Relaxed structures from a DFT study of Pt on W's site at the top of the slip by 1/2[11-1] on (112) in W (Im-3m)

They can include metastable forms and reference structures, such as a clean host or a free molecule. Learned potentials proposed many of the starting structures, and made any amorphous part.

A guest at one site (PtW101), relaxed in r2SCAN with the slip held:
102
Lattice="0 -8.9631 0 8.2331 4.4815 0 0.6495 -2.2408 22.1807" pbc="T T T"
W 3.659 -6.721 0.548
W 0.916 -2.241 0.55
W 3.659 -2.242 0.549
W 6.402 -2.24 0.55
W 0.916 -6.722 0.55
W 6.403 2.24 0.551
W 1.829 -4.481 1.843
W 4.575 -4.481 1.846
W 7.318 -4.482 1.846
W 1.829 -0.001 1.843
W 4.572 0 1.844
W 7.32 0 1.844
W 2.744 -6.722 3.141
W 2.744 -2.241 3.14
W 5.49 -2.24 3.139
W 8.232 -2.242 3.139
W 5.49 2.24 3.139
W 8.232 2.241 3.138
W 0.913 -8.963 4.438
W 0.913 -4.481 4.435
W 3.658 -4.482 4.432
W 6.406 -4.481 4.446
W 3.663 0 4.421
W 6.401 0 4.431
W 1.831 -6.725 5.734
W 4.573 -6.724 5.734
W 1.831 -2.239 5.733
W 4.572 -2.239 5.734
W 7.319 -2.245 5.73
W 7.319 2.246 5.73
W 2.743 -4.482 7.012
W 5.471 -4.481 7.012
W 8.247 -4.482 7.031
W 2.752 0 6.996
W 5.489 0 7.015
W 8.23 -0.001 6.998
W 0.913 -6.694 8.315
W 3.648 -6.748 8.328
W 0.915 -2.267 8.314
W 3.647 -2.214 8.328
W 6.416 -2.243 8.306
W 6.416 2.24 8.304
Pt 1.852 -8.96 9.521
W 1.84 -4.481 9.59
W 4.56 -4.482 9.596
W 7.235 -4.485 9.601
W 4.652 0 9.603
W 7.304 0 9.604
W 1.545 -6.744 11.068
W 4.314 -6.682 11.115
W 4.315 -2.282 11.113
W 1.545 -2.217 11.066
W 7.065 -2.248 11.099
W 7.068 2.247 11.099
W 2.487 -8.963 12.327
W 2.472 -4.481 12.39
W 5.226 -4.482 12.389
W 7.963 -4.481 12.406
W 5.212 -0.001 12.361
W 7.981 0.001 12.381
W 0.653 -6.726 13.67
W 3.39 -6.725 13.674
W 6.138 -6.728 13.687
W 0.654 -2.237 13.67
W 3.391 -2.238 13.674
W 6.138 -2.235 13.688
W 4.301 0 14.948
W 1.568 -8.963 14.955
W 1.565 -4.481 14.96
W 4.31 -4.482 14.968
W 7.055 -4.482 14.964
W 7.053 0 14.955
W 2.479 -6.722 16.253
W 5.223 -6.722 16.255
W 2.478 -2.241 16.252
W 5.223 -2.241 16.254
W 7.969 -2.241 16.259
W 7.969 2.24 16.26
W 0.65 -8.963 17.547
W 3.395 -8.963 17.547
W 0.649 -4.481 17.549
W 6.138 0 17.548
W 3.393 -4.481 17.55
W 6.138 -4.482 17.555
W 1.565 -6.723 18.845
W 4.308 -6.723 18.845
W 7.054 -6.722 18.845
W 1.564 -2.24 18.846
W 4.308 -2.24 18.845
W 7.053 -2.241 18.844
W 2.478 -8.962 20.139
W 2.478 -4.481 20.14
W 5.223 -4.482 20.14
W 7.969 -4.482 20.141
W 5.223 0 20.139
W 7.969 0 20.138
W 0.649 -6.722 21.434
W 3.395 -6.722 21.435
W 6.138 -6.723 21.435
W 0.649 -2.241 21.436
W 3.393 -2.24 21.436
W 6.139 -2.24 21.435

A guest at one site (PtW101), relaxed in r2SCAN with the slip held:
102
Lattice="0 -8.9631 0 8.2331 4.4815 0 0.6495 -2.2408 22.1807" pbc="T T T"
W 0.916 -6.722 0.549
W 3.658 -6.722 0.548
W 0.914 -2.241 0.547
W 3.659 -2.24 0.55
W 6.403 -2.241 0.549
W 6.405 2.241 0.548
W 1.829 -4.481 1.844
W 4.575 -4.483 1.841
W 7.318 -4.481 1.842
W 1.829 0 1.844
W 4.575 0.001 1.842
W 7.318 0 1.842
W 2.745 -6.722 3.135
W 2.744 -2.241 3.137
W 5.493 -2.24 3.145
W 8.23 -2.241 3.138
W 5.487 2.241 3.136
W 8.234 2.24 3.138
W 0.916 -8.963 4.434
W 0.915 -4.481 4.434
W 3.66 -4.479 4.43
W 6.402 -4.48 4.432
W 3.66 -0.002 4.431
W 6.402 -0.002 4.433
W 1.832 -6.722 5.701
W 4.572 -6.722 5.729
W 1.828 -2.241 5.729
W 4.561 -2.241 5.727
W 7.341 -2.241 5.746
W 7.31 2.241 5.715
W 2.739 -4.507 7.015
W 5.497 -4.476 6.999
W 8.231 -4.504 7.008
W 2.738 0.026 7.016
W 5.497 -0.005 6.999
W 8.23 0.021 7.008
Pt 0.905 -6.724 8.34
W 3.7 -6.721 8.305
W 0.923 -2.241 8.307
W 3.655 -2.241 8.302
W 6.364 -2.24 8.296
W 6.409 2.241 8.32
W 1.869 -8.997 9.61
W 1.869 -4.451 9.61
W 4.543 -4.463 9.596
W 7.314 -4.445 9.56
W 4.541 -0.015 9.595
W 7.309 -0.036 9.561
W 1.597 -6.724 11.065
W 4.298 -6.722 11.094
W 1.542 -2.241 11.116
W 4.311 -2.239 11.101
W 7.025 -2.24 11.117
W 7.079 2.239 11.071
W 2.478 -8.956 12.376
W 2.477 -4.489 12.373
W 5.227 -4.488 12.389
W 7.966 -4.48 12.379
W 5.226 0.007 12.389
W 7.966 -0.002 12.38
W 0.653 -6.723 13.667
W 3.393 -6.722 13.68
W 6.14 -6.722 13.675
W 0.648 -2.241 13.687
W 3.392 -2.241 13.686
W 6.137 -2.24 13.685
W 1.563 -8.96 14.961
W 1.563 -4.485 14.963
W 4.308 -4.481 14.962
W 7.055 -4.481 14.963
W 4.309 0 14.962
W 7.054 -0.001 14.964
W 2.479 -6.722 16.254
W 5.224 -6.722 16.256
W 2.48 -2.241 16.258
W 5.224 -2.242 16.258
W 7.968 -2.241 16.255
W 7.966 2.241 16.256
W 0.65 -8.963 17.551
W 3.394 -8.962 17.552
W 0.65 -4.482 17.55
W 3.394 -4.482 17.553
W 6.138 -4.482 17.551
W 6.138 0.001 17.552
W 1.564 -6.722 18.846
W 4.307 -6.723 18.846
W 7.053 -6.723 18.845
W 1.564 -2.241 18.845
W 4.309 -2.241 18.847
W 7.054 -2.24 18.846
W 2.478 -8.963 20.142
W 2.479 -4.482 20.141
W 5.224 -4.482 20.141
W 7.968 -4.481 20.141
W 5.224 0 20.142
W 7.968 0.001 20.141
W 0.649 -6.722 21.436
W 3.395 -6.722 21.433
W 6.138 -6.723 21.435
W 0.65 -2.241 21.435
W 3.395 -2.241 21.433
W 6.137 -2.24 21.436

A guest at one site (PtW101), relaxed in r2SCAN with the slip held:
102
Lattice="0 -8.9631 0 8.2331 4.4815 0 0.6495 -2.2408 22.1807" pbc="T T T"
W 0.914 -6.723 0.548
W 3.659 -6.721 0.548
W 0.914 -2.24 0.548
W 3.658 -2.242 0.549
W 6.405 -2.241 0.548
W 6.405 2.24 0.547
W 1.828 -4.482 1.841
W 4.573 -4.482 1.841
W 1.827 0 1.841
W 4.577 0 1.833
W 7.315 0 1.839
W 7.323 -4.481 1.852
W 2.746 -6.724 3.136
W 2.746 -2.239 3.136
W 5.49 -2.242 3.133
W 8.231 -2.243 3.137
W 5.489 2.242 3.134
W 8.231 2.243 3.136
W 0.904 -4.481 4.418
W 3.66 -4.482 4.426
W 6.387 -4.482 4.438
W 3.667 0 4.401
W 6.403 0 4.431
W 0.935 -8.963 4.459
W 1.829 -6.692 5.711
W 4.565 -6.75 5.736
W 1.83 -2.268 5.712
W 4.566 -2.215 5.735
W 7.327 -2.248 5.721
W 7.327 2.247 5.722
W 2.752 -4.482 6.998
W 5.478 -4.482 7.008
W 8.193 -4.481 6.999
Pt 2.73 0.004 7.038
W 5.531 -0.002 7.001
W 8.248 0 7.012
W 0.925 -6.747 8.279
W 3.665 -6.695 8.32
W 3.663 -2.268 8.317
W 0.925 -2.217 8.281
W 6.388 -2.241 8.307
W 6.388 2.241 8.306
W 1.805 -8.962 9.628
W 1.853 -4.481 9.588
W 4.565 -4.482 9.612
W 7.339 -4.481 9.589
W 4.537 -0.001 9.555
W 7.344 0 9.585
W 1.556 -6.734 11.093
W 4.318 -6.735 11.091
W 1.556 -2.228 11.094
W 4.324 -2.23 11.09
W 7.049 -2.24 11.099
W 7.049 2.241 11.097
W 2.479 -8.965 12.394
W 2.484 -4.482 12.372
W 5.223 -4.482 12.396
W 7.969 -4.481 12.387
W 5.219 0.001 12.377
W 7.965 0.001 12.381
W 0.649 -6.721 13.684
W 3.393 -6.722 13.682
W 6.138 -6.722 13.684
W 0.649 -2.243 13.684
W 3.394 -2.241 13.682
W 6.139 -2.241 13.684
W 1.563 -8.963 14.966
W 1.565 -4.481 14.96
W 4.309 -4.481 14.964
W 7.054 -4.482 14.967
W 4.309 -0.001 14.965
W 7.051 0 14.963
W 2.479 -6.722 16.258
W 5.223 -6.722 16.259
W 2.479 -2.241 16.259
W 5.224 -2.24 16.258
W 7.968 -2.24 16.259
W 7.968 2.24 16.259
W 0.65 -8.963 17.553
W 3.393 -8.963 17.553
W 0.65 -4.482 17.551
W 3.394 -4.481 17.552
W 6.138 -4.482 17.553
W 6.138 0 17.553
W 1.565 -6.722 18.847
W 4.308 -6.723 18.848
W 7.054 -6.723 18.847
W 1.564 -2.24 18.847
W 4.308 -2.241 18.848
W 7.053 -2.241 18.847
W 2.479 -8.963 20.142
W 2.479 -4.482 20.141
W 5.224 -4.483 20.14
W 7.967 -4.481 20.142
W 5.224 0.001 20.14
W 7.967 0 20.143
W 0.651 -6.722 21.435
W 3.394 -6.722 21.434
W 6.138 -6.721 21.438
W 0.649 -2.242 21.436
W 3.394 -2.241 21.434
W 6.137 -2.241 21.436

A guest at one site (PtW101), relaxed in r2SCAN with the slip held:
102
Lattice="0 -8.9631 0 8.2331 4.4815 0 0.6495 -2.2408 22.1807" pbc="T T T"
Pt 0.916 -6.725 0.541
W 3.7 -6.723 0.547
W 0.914 -2.24 0.548
W 3.652 -2.241 0.545
W 6.362 -2.239 0.55
W 6.41 2.242 0.551
W 4.561 -4.484 1.843
W 7.331 -4.454 1.826
W 4.561 0.003 1.843
W 7.33 -0.027 1.825
W 1.831 -4.451 1.859
W 1.831 -0.031 1.86
W 2.724 -6.723 3.103
W 2.753 -2.241 3.146
W 5.492 -2.24 3.134
W 5.507 2.241 3.125
W 8.232 2.241 3.137
W 8.225 -2.24 3.171
W 0.914 -8.963 4.428
W 0.913 -4.482 4.428
W 3.661 -4.485 4.428
W 6.403 -4.484 4.429
W 3.661 0.003 4.428
W 6.403 0.003 4.429
W 1.833 -6.722 5.723
W 4.568 -6.722 5.71
W 1.83 -2.241 5.722
W 4.578 -2.241 5.723
W 7.316 -2.241 5.731
W 7.319 2.241 5.723
W 2.745 -4.482 7.001
W 5.487 -4.481 7.003
W 8.234 -4.482 7.003
W 2.745 0 7.002
W 5.487 0 7.003
W 8.234 0 7.003
W 0.919 -6.723 8.303
W 3.661 -6.721 8.299
W 0.914 -2.241 8.303
W 3.654 -2.241 8.301
W 6.404 -2.241 8.302
W 6.403 2.241 8.299
W 1.828 -8.962 9.59
W 1.829 -4.482 9.59
W 4.573 -4.479 9.588
W 7.32 -4.483 9.592
W 4.577 -0.003 9.588
W 7.317 0.002 9.589
W 1.56 -6.722 11.099
W 4.309 -6.721 11.094
W 1.565 -2.242 11.099
W 4.309 -2.242 11.096
W 7.052 -2.239 11.096
W 7.056 2.24 11.097
W 2.48 -8.963 12.388
W 2.479 -4.482 12.387
W 5.226 -4.483 12.385
W 7.967 -4.482 12.387
W 5.222 0 12.388
W 7.967 0.001 12.387
W 0.649 -6.722 13.687
W 3.395 -6.72 13.684
W 6.137 -6.723 13.687
W 0.65 -2.24 13.687
W 3.395 -2.243 13.684
W 6.137 -2.24 13.687
W 1.564 -8.963 14.965
W 1.564 -4.482 14.964
W 4.308 -4.482 14.969
W 7.052 -4.482 14.967
W 4.308 0 14.965
W 7.055 0 14.965
W 2.478 -6.721 16.26
W 5.224 -6.723 16.259
W 2.478 -2.241 16.26
W 5.225 -2.241 16.26
W 7.967 -2.241 16.26
W 7.968 2.241 16.261
W 3.396 -8.963 17.544
W 0.645 -8.963 17.553
W 0.649 -4.481 17.554
W 3.393 -4.482 17.554
W 6.145 -4.482 17.566
W 6.134 0 17.552
W 1.565 -6.723 18.848
W 4.311 -6.72 18.847
W 7.049 -6.718 18.849
W 1.566 -2.241 18.848
W 4.31 -2.243 18.847
W 7.05 -2.244 18.849
W 2.487 -8.963 20.102
W 2.48 -4.482 20.139
W 5.221 0 20.143
W 7.959 0 20.129
W 5.205 -4.481 20.153
W 7.989 -4.481 20.174
W 0.648 -6.691 21.419
W 6.152 -6.721 21.434
W 0.648 -2.272 21.418
W 6.151 -2.243 21.432
W 3.382 -6.749 21.451
W 3.381 -2.213 21.451

A guest at one site (PtW101), relaxed in r2SCAN with the slip held:
102
Lattice="0 -8.9631 0 8.2331 4.4815 0 0.6495 -2.2408 22.1807" pbc="T T T"
W 3.646 -6.72 0.549
W 3.645 -2.242 0.549
W 6.416 -2.213 0.532
W 6.417 2.213 0.531
W 0.917 -6.754 0.565
W 0.915 -2.209 0.566
W 1.809 -4.482 1.808
W 4.594 -4.482 1.83
W 7.317 -4.482 1.842
W 4.577 0 1.839
W 1.838 0 1.852
W 7.309 0 1.878
W 2.747 -6.718 3.134
W 2.747 -2.245 3.134
W 5.487 -2.244 3.135
W 8.233 -2.24 3.135
W 5.486 2.244 3.135
W 8.232 2.24 3.135
W 0.916 -8.963 4.429
W 0.918 -4.482 4.429
W 3.652 -4.481 4.416
W 6.404 -4.481 4.427
W 3.663 0 4.429
W 6.402 0 4.437
W 1.83 -6.722 5.722
W 4.573 -6.723 5.723
W 1.83 -2.241 5.722
W 4.573 -2.24 5.723
W 7.319 -2.241 5.723
W 7.319 2.241 5.723
W 2.745 -4.482 7
W 5.489 -4.482 7
W 8.233 -4.481 7.003
W 2.742 0 7.002
W 5.49 0 7.002
W 8.233 0 7.003
W 0.916 -6.723 8.301
W 3.66 -6.723 8.299
W 0.915 -2.24 8.3
W 3.658 -2.24 8.3
W 6.403 -2.242 8.303
W 6.403 2.242 8.304
W 1.831 -8.963 9.59
W 1.831 -4.482 9.59
W 4.571 -4.48 9.59
W 7.318 -4.481 9.591
W 4.572 -0.001 9.589
W 7.32 -0.001 9.588
W 1.563 -6.722 11.1
W 4.31 -6.721 11.099
W 1.565 -2.241 11.097
W 4.312 -2.242 11.098
W 7.051 -2.241 11.098
W 7.052 2.24 11.099
W 2.479 -8.965 12.384
W 2.48 -4.48 12.385
W 5.224 -4.482 12.389
W 7.968 -4.482 12.388
W 5.223 0.001 12.389
W 7.967 0.001 12.388
W 0.65 -6.722 13.685
W 3.393 -6.722 13.686
W 6.141 -6.722 13.686
W 0.65 -2.241 13.685
W 3.393 -2.241 13.689
W 6.137 -2.241 13.688
W 1.564 -8.964 14.966
W 1.564 -4.481 14.965
W 4.31 -4.482 14.965
W 7.053 -4.481 14.966
W 4.31 0 14.965
W 7.052 0 14.966
W 2.481 -6.722 16.251
W 5.219 -6.722 16.259
W 2.478 -2.241 16.261
W 5.23 -2.241 16.272
W 7.965 -2.241 16.26
W 7.967 2.241 16.26
W 0.65 -8.963 17.553
W 3.396 -8.966 17.553
W 0.65 -4.482 17.554
W 3.396 -4.478 17.553
W 6.135 -4.478 17.555
W 6.135 -0.004 17.554
W 1.574 -6.722 18.81
W 4.306 -6.723 18.849
W 7.045 -6.722 18.836
W 1.565 -2.241 18.846
W 4.289 -2.241 18.858
W 7.073 -2.241 18.88
W 5.237 -4.48 20.139
W 7.968 -4.513 20.123
W 5.237 -0.002 20.139
W 7.966 0.031 20.123
W 2.466 -8.935 20.157
W 2.467 -4.509 20.156
Pt 0.649 -6.722 21.434
W 3.435 -6.723 21.434
W 6.144 -6.722 21.438
W 0.649 -2.241 21.434
W 3.388 -2.241 21.431
W 6.098 -2.24 21.435
